Relaxed crystal structures

BaAu4 (P63/mmc), relaxed in r2SCAN:
{"group": "P6_3/mmc", "cell": {"a": 5.549, "c": 22.747}, "sites": [["Au", "2a", 0, 0, 0], ["Au", "2c", "1/3", "2/3", 0.25], ["Ba", "4f", "1/3", "2/3", 0.6252], ["Au", "6g", 0.5, 0, 0], ["Au", "6h", 0.8356, 0.6712, 0.25]]}

BaBe3B (P63/mmc), relaxed in r2SCAN:
{"group": "P6_3/mmc", "cell": {"a": 4.025, "c": 23.257}, "sites": [["B", "2a", 0, 0, 0], ["B", "2c", "1/3", "2/3", 0.25], ["Ba", "4f", "1/3", "2/3", 0.6265], ["Be", "6g", 0.5, 0, 0], ["Be", "6h", 0.8364, 0.6728, 0.25]]}

Pt3Tl2 (P63/mmc), relaxed in r2SCAN:
{"group": "P6_3/mmc", "cell": {"a": 5.532, "c": 18.103}, "sites": [["Tl", "2a", 0, 0, 0], ["Tl", "2c", "1/3", "2/3", 0.25], ["Tl", "4f", "1/3", "2/3", 0.6263], ["Pt", "6g", 0.5, 0, 0], ["Pt", "6h", 0.8387, 0.6774, 0.25]]}

Pd4B (P63/mmc), relaxed in r2SCAN:
{"group": "P6_3/mmc", "cell": {"a": 5.755, "c": 9.616}, "sites": [["Pd", "2a", 0, 0, 0], ["Pd", "2c", "1/3", "2/3", 0.25], ["B", "4f", "1/3", "2/3", 0.6345], ["Pd", "6g", 0.5, 0, 0], ["Pd", "6h", 0.841, 0.682, 0.25]]}

Pd4B (Pm-3m), relaxed in r2SCAN:
{"group": "Pm-3m", "cell": {"a": 4.125}, "sites": [["Pd", "1a", 0, 0, 0], ["Pd", "3c", 0, 0.5, 0.5], ["B", "1b", 0.5, 0.5, 0.5]]}

KPt4 (P63/mmc), relaxed in r2SCAN:
{"group": "P6_3/mmc", "cell": {"a": 5.205, "c": 23.888}, "sites": [["Pt", "2a", 0, 0, 0], ["Pt", "2c", "1/3", "2/3", 0.25], ["K", "4f", "1/3", "2/3", 0.625], ["Pt", "6g", 0.5, 0, 0], ["Pt", "6h", 0.8338, 0.6676, 0.25]]}

CsPt4 (P63/mmc), relaxed in r2SCAN:
{"group": "P6_3/mmc", "cell": {"a": 5.211, "c": 26.113}, "sites": [["Pt", "2a", 0, 0, 0], ["Pt", "2c", "1/3", "2/3", 0.25], ["Cs", "4f", "1/3", "2/3", 0.6248], ["Pt", "6g", 0.5, 0, 0], ["Pt", "6h", 0.8336, 0.6672, 0.25]]}

CsPt4 (P63/mmc), relaxed in PBEsol:
{"group": "P6_3/mmc", "cell": {"a": 5.187, "c": 25.691}, "sites": [["Pt", "2a", 0, 0, 0], ["Pt", "2c", "1/3", "2/3", 0.25], ["Cs", "4f", "1/3", "2/3", 0.6248], ["Pt", "6g", 0.5, 0, 0], ["Pt", "6h", 0.8336, 0.6672, 0.25]]}

KPt3In (P63/mmc), relaxed in r2SCAN:
{"group": "P6_3/mmc", "cell": {"a": 5.347, "c": 23.713}, "sites": [["In", "2a", 0, 0, 0], ["In", "2c", "1/3", "2/3", 0.25], ["K", "4f", "1/3", "2/3", 0.625], ["Pt", "6g", 0.5, 0, 0], ["Pt", "6h", 0.8339, 0.6678, 0.25]]}

LiPt4 (P63/mmc), relaxed in r2SCAN:
{"group": "P6_3/mmc", "cell": {"a": 5.206, "c": 17.845}, "sites": [["Pt", "2a", 0, 0, 0], ["Pt", "2c", "1/3", "2/3", 0.25], ["Li", "4f", "1/3", "2/3", 0.626], ["Pt", "6g", 0.5, 0, 0], ["Pt", "6h", 0.8342, 0.6684, 0.25]]}

Zr4O (P63/mmc), relaxed in r2SCAN:
{"group": "P6_3/mmc", "cell": {"a": 6.479, "c": 10.552}, "sites": [["Zr", "2a", 0, 0, 0], ["Zr", "2c", "1/3", "2/3", 0.25], ["O", "4f", "1/3", "2/3", 0.6226], ["Zr", "6g", 0.5, 0, 0], ["Zr", "6h", 0.8312, 0.6624, 0.25]]}

Sc4O (P63/mmc), relaxed in PBEsol:
{"group": "P6_3/mmc", "cell": {"a": 6.434, "c": 10.301}, "sites": [["Sc", "2a", 0, 0, 0], ["Sc", "2c", "1/3", "2/3", 0.25], ["O", "4f", "1/3", "2/3", 0.6181], ["Sc", "6g", 0.5, 0, 0], ["Sc", "6h", 0.8259, 0.6518, 0.25]]}

La4O (P3m1), relaxed in r2SCAN:
{"group": "P3m1", "cell": {"a": 7.578, "c": 12.078}, "sites": [["La", "1a", 0, 0, 0], ["La", "1a", 0, 0, 0.4835], ["La", "1b", "1/3", "2/3", 0.2352], ["La", "1c", "2/3", "1/3", 0.7345], ["La", "3d", 0.1758, 0.8242, 0.7341], ["La", "3d", 0.4999, 0.5001, 0.4851], ["La", "3d", 0.5002, 0.4998, 0.9842], ["La", "3d", 0.8216, 0.1784, 0.2349], ["O", "1b", "1/3", "2/3", 0.611], ["O", "1b", "1/3", "2/3", 0.86], ["O", "1c", "2/3", "1/3", 0.1095], ["O", "1c", "2/3", "1/3", 0.3609]]}

La4O (P63mc), no spin, relaxed in r2SCAN:
{"group": "P6_3mc", "cell": {"a": 7.521, "c": 11.971}, "sites": [["La", "2a", 0, 0, 0], ["La", "2b", "1/3", "2/3", 0.2344], ["La", "6c", 0.1762, 0.8238, 0.7352], ["La", "6c", 0.4989, 0.5011, 0.4847], ["O", "2b", "1/3", "2/3", 0.6072], ["O", "2b", "1/3", "2/3", 0.8639]]}
